Relaxed structures from a DFT study of Cl substituting for Cu at the (101)[010] symmetric tilt grain boundary in θ-CuAl2

They can include metastable forms and reference structures, such as a clean host or a free molecule. Learned potentials proposed many of the starting structures, and made any amorphous part.

A slab (Al112ClCu55), relaxed in r2SCAN with the first 28 atoms held:
168
Lattice="9.0021 -3.8423 0 6.0014 7.6847 0 0 0 38.04" pbc="T T F"
Cu 5.957 0.001 16.125
Cu 11.958 0.001 16.125
Cu 8.958 3.843 16.125
Cu 14.96 3.843 16.125
Al 8.061 -1.443 16.526
Al 5.061 2.399 16.526
Al 11.062 2.399 16.526
Al 8.061 6.241 16.526
Cu 6.03 -1.553 18.077
Al 4.078 0.04 18.078
Al 10.079 0.041 18.078
Al 1.004 0.894 18.084
Al 7.005 0.895 18.084
Cu 3.03 2.289 18.077
Cu 9.031 2.29 18.077
Al 7.079 3.883 18.078
Al 13.08 3.883 18.078
Al 4.005 4.737 18.084
Al 10.006 4.737 18.084
Cu 6.03 6.132 18.077
Al 8.042 -1.456 19.645
Al 5.041 2.386 19.645
Al 11.043 2.386 19.645
Al 8.042 6.228 19.645
Cu 5.951 -0.002 20.035
Cu 11.953 -0.001 20.035
Cu 8.952 3.841 20.035
Cu 14.954 3.84 20.035
Cl 3.562 2.508 4.737
Al 7.268 -2.179 6.532
Al 10.326 1.829 6.479
Al 7.337 5.605 6.481
Al 4.367 1.594 6.56
Cu 11.923 0.013 6.728
Cu 6.039 -0.076 6.811
Cu 8.969 3.838 6.758
Cu 5.978 7.647 6.774
Al 4.041 -1.568 7.107
Al 7.019 2.253 7.14
Al 12.993 2.303 7.164
Al 9.918 -1.605 7.28
Al 2.052 -0.101 8.28
Al 5.02 3.758 8.289
Al 11.007 3.771 8.327
Al 7.999 -0.078 8.351
Cu 3.032 2.206 8.589
Cu 6.007 -1.641 8.699
Cu 9.014 2.229 8.656
Cu 6.008 6.059 8.65
Al 8.043 -3.155 9.047
Al 11.018 0.692 8.973
Al 8.018 4.543 8.993
Al 5.06 0.661 9.08
Al 3.945 -1.668 10.186
Al 9.992 -1.631 10.191
Al 6.974 2.212 10.168
Al 12.956 2.178 10.174
Cu 2.988 0.692 10.507
Cu 8.989 0.7 10.534
Cu 5.985 4.53 10.52
Cu 11.99 4.517 10.545
Al 3.946 3.037 10.824
Al 6.959 6.875 10.846
Al 6.954 -0.813 10.891
Al 9.941 3.044 10.873
Al 11.045 0.677 12.041
Al 8.028 4.533 12.048
Al 8.041 -3.169 12.053
Al 5.024 0.69 12.05
Cu 2.987 -0.808 12.393
Cu 8.997 -0.815 12.393
Cu 5.984 3.026 12.383
Cu 11.993 3.02 12.4
Al 2.039 1.538 12.721
Al 8.035 1.542 12.725
Al 5.031 5.373 12.716
Al 11.022 5.367 12.726
Al 6.945 -0.815 13.906
Al 3.948 3.029 13.915
Al 9.949 3.03 13.916
Al 6.942 6.87 13.905
Cu 8.987 -2.311 14.268
Cu 5.988 1.533 14.265
Cu 11.991 1.528 14.27
Cu 8.982 5.377 14.272
Al 3.947 0.026 14.59
Al 9.956 0.02 14.585
Al 6.952 3.864 14.585
Al 12.95 3.864 14.594
Al 2.084 1.534 15.722
Al 8.087 1.532 15.716
Al 5.087 5.372 15.721
Al 11.082 5.376 15.72
Al 5.08 5.375 20.45
Al 2.077 1.534 20.451
Al 8.081 1.534 20.451
Al 11.08 5.375 20.45
Al 3.947 0.03 21.579
Al 9.949 0.029 21.579
Al 6.948 3.869 21.574
Al 12.95 3.873 21.58
Cu 8.984 -2.306 21.894
Cu 5.982 1.535 21.892
Cu 11.985 1.535 21.895
Cu 8.983 5.375 21.897
Al 6.946 -0.811 22.249
Al 9.943 3.029 22.249
Al 6.944 6.874 22.249
Al 3.941 3.028 22.251
Al 2.032 1.53 23.438
Al 8.038 1.531 23.435
Al 5.039 5.373 23.433
Al 11.039 5.375 23.431
Cu 2.991 -0.816 23.777
Cu 8.992 -0.816 23.786
Cu 5.99 3.025 23.776
Cu 11.992 3.031 23.777
Al 8.04 -3.155 24.123
Al 5.038 0.687 24.119
Al 11.042 0.687 24.122
Al 8.044 4.521 24.121
Al 6.95 -0.802 25.316
Al 3.955 3.033 25.315
Al 9.961 3.034 25.317
Al 6.952 6.874 25.306
Cu 2.993 0.691 25.638
Cu 9 0.689 25.645
Cu 5.997 4.529 25.635
Cu 11.995 4.539 25.642
Al 9.953 -1.665 26.002
Al 3.96 -1.647 25.992
Al 6.966 2.189 25.983
Al 12.969 2.194 25.978
Al 8.05 -3.148 27.183
Al 5.048 0.697 27.172
Al 11.059 0.691 27.155
Al 8.046 4.541 27.165
Cu 6.005 -1.647 27.514
Cu 3.004 2.181 27.511
Cu 9.013 2.192 27.508
Cu 6.012 6.029 27.505
Al 2.025 -0.148 27.844
Al 5.041 3.673 27.844
Al 8.052 -0.168 27.857
Al 11.033 3.713 27.855
Al 3.977 -1.625 29.035
Al 6.989 2.191 29.032
Al 12.969 2.174 28.961
Al 9.977 -1.687 29.122
Cu 6.01 -0.128 29.394
Cu 2.98 3.713 29.37
Cu 9.001 3.739 29.376
Cu 6.003 7.579 29.41
Al 7.06 -2.408 29.723
Al 3.985 1.437 29.745
Al 10.028 1.467 29.696
Al 6.962 5.252 29.73
Al 2.033 -0.107 30.779
Al 8.017 0.021 30.851
Al 4.994 3.784 30.878
Al 11.06 3.798 30.885
Cu 12.013 1.471 31.246
Cu 6.008 1.489 31.275
Cu 9.05 5.301 31.27
Al 13.764 3.108 31.412
Al 4.681 -0.592 31.549
Al 10.58 -0.527 31.52
Al 7.669 3.261 31.534
